Relaxed structures: Mn3P

The outermost plane of Mn on both faces of a (001) film of Mn3P was replaced by V, Cr or Fe. The film has 20 atoms in its cell. They relaxed, at the in-plane lattice that an earlier step gave it.

A (001) film of Mn3P, about 9 Å thick, spin-polarized, not the ground state, relaxed in PBEsol (doubtful):
20
Lattice="7.5953 -0.0002 0 -0.7798 3.3525 0 0 0 19.8743" pbc="T T F"
Mn 5.866 3.131 6.326
P 2.312 0.538 6.518
Mn 0.471 1.877 6.456
Mn 4.42 1.028 6.941
Mn 6.482 1.508 8.143
Mn 0.777 0.181 8.163
Mn 2.376 2.32 8.255
P 4.569 2.83 8.304
P 2.231 0.519 9.937
Mn 4.405 1.025 9.937
Mn 0.384 1.856 9.937
Mn 6.04 3.172 9.937
Mn 2.376 2.32 11.619
P 4.569 2.83 11.57
Mn 0.777 0.181 11.712
Mn 6.482 1.508 11.731
Mn 4.42 1.028 12.933
P 2.312 0.538 13.356
Mn 0.471 1.877 13.418
Mn 5.866 3.131 13.548

A (001) film of Mn3P, about 9 Å thick, spin-polarized, not the ground state, relaxed in r2SCAN (doubtful):
20
Lattice="7.5953 -0.0002 0 -0.7798 3.3525 0 0 0 19.8743" pbc="T T F"
Mn 0.481 1.879 5.906
Mn 5.743 3.103 5.926
P 2.322 0.54 6.112
Mn 4.383 1.019 6.712
Mn 0.863 0.201 7.934
Mn 2.378 2.32 7.981
Mn 6.435 1.497 8.059
P 4.615 2.84 8.14
P 2.256 0.525 9.937
Mn 4.472 1.04 9.937
Mn 0.466 1.875 9.937
Mn 5.971 3.156 9.937
P 4.615 2.84 11.734
Mn 6.435 1.497 11.815
Mn 0.863 0.201 11.941
Mn 2.378 2.32 11.894
Mn 4.383 1.019 13.162
P 2.322 0.54 13.762
Mn 5.743 3.103 13.948
Mn 0.481 1.879 13.969

A (001) film of Mn3P, about 9 Å thick, with V for the outermost Mn, spin-polarized, relaxed in PBEsol (doubtful):
20
Lattice="7.5953 -0.0002 0 -0.7798 3.3525 0 0 0 20.2217" pbc="T T F"
V 5.757 3.106 6.381
V 0.345 1.847 6.506
P 2.367 0.551 6.717
Mn 4.488 1.044 7.061
Mn 0.798 0.186 8.321
Mn 6.505 1.513 8.348
Mn 2.394 2.324 8.432
P 4.597 2.836 8.484
P 2.236 0.52 10.111
Mn 4.424 1.029 10.111
Mn 0.386 1.857 10.111
Mn 6.059 3.176 10.111
P 4.597 2.836 11.738
Mn 2.394 2.324 11.79
Mn 0.798 0.186 11.901
Mn 6.505 1.513 11.874
Mn 4.488 1.044 13.16
P 2.367 0.551 13.504
V 0.345 1.847 13.715
V 5.757 3.106 13.841

A (001) film of Mn3P, about 9 Å thick, with V for the outermost Mn, spin-polarized, relaxed in r2SCAN (doubtful):
20
Lattice="7.5953 -0.0002 0 -0.7798 3.3525 0 0 0 20.2217" pbc="T T F"
V 0.37 1.853 6.159
V 5.781 3.112 6.195
P 2.3 0.535 6.293
Mn 4.433 1.031 6.787
Mn 0.934 0.217 8.155
Mn 6.476 1.506 8.225
Mn 2.323 2.307 8.168
P 4.592 2.835 8.377
P 2.254 0.524 10.111
Mn 4.467 1.039 10.111
Mn 0.435 1.868 10.111
Mn 6.033 3.17 10.111
P 4.592 2.835 11.844
Mn 6.476 1.506 11.996
Mn 0.934 0.217 12.066
Mn 2.323 2.307 12.054
Mn 4.433 1.031 13.434
P 2.3 0.535 13.929
V 5.781 3.112 14.027
V 0.37 1.853 14.063

A (001) film of Mn3P, about 9 Å thick, with Cr for the outermost Mn, spin-polarized, relaxed in PBEsol (doubtful):
20
Lattice="7.5953 -0.0002 0 -0.7798 3.3525 0 0 0 20.2217" pbc="T T F"
Cr 0.32 1.841 6.515
Cr 5.963 3.154 6.519
P 2.301 0.535 6.731
Mn 4.432 1.031 7.051
Mn 0.805 0.187 8.359
Mn 6.491 1.51 8.353
Mn 2.375 2.319 8.408
P 4.585 2.833 8.446
P 2.239 0.521 10.111
Mn 4.412 1.026 10.111
Mn 0.388 1.857 10.111
Mn 6.024 3.168 10.111
Mn 2.375 2.319 11.814
P 4.585 2.833 11.775
Mn 0.805 0.187 11.863
Mn 6.491 1.51 11.868
Mn 4.432 1.031 13.171
P 2.301 0.535 13.491
Cr 0.32 1.841 13.707
Cr 5.963 3.154 13.702

A (001) film of Mn3P, about 9 Å thick, with Fe for the outermost Mn, spin-polarized, relaxed in PBEsol (doubtful):
20
Lattice="7.5953 -0.0002 0 -0.7798 3.3525 0 0 0 20.2217" pbc="T T F"
Fe 0.411 1.863 6.62
Fe 5.963 3.154 6.59
P 2.267 0.527 6.686
Mn 4.432 1.031 7.032
Mn 6.473 1.506 8.345
Mn 0.771 0.179 8.355
Mn 2.376 2.32 8.42
P 4.564 2.829 8.461
P 2.239 0.521 10.111
Mn 4.407 1.025 10.111
Mn 0.398 1.86 10.111
Mn 6.046 3.173 10.111
Mn 2.376 2.32 11.802
P 4.564 2.829 11.761
Mn 0.771 0.179 11.866
Mn 6.473 1.506 11.877
Mn 4.432 1.031 13.19
P 2.267 0.527 13.536
Fe 0.411 1.863 13.601
Fe 5.963 3.154 13.632
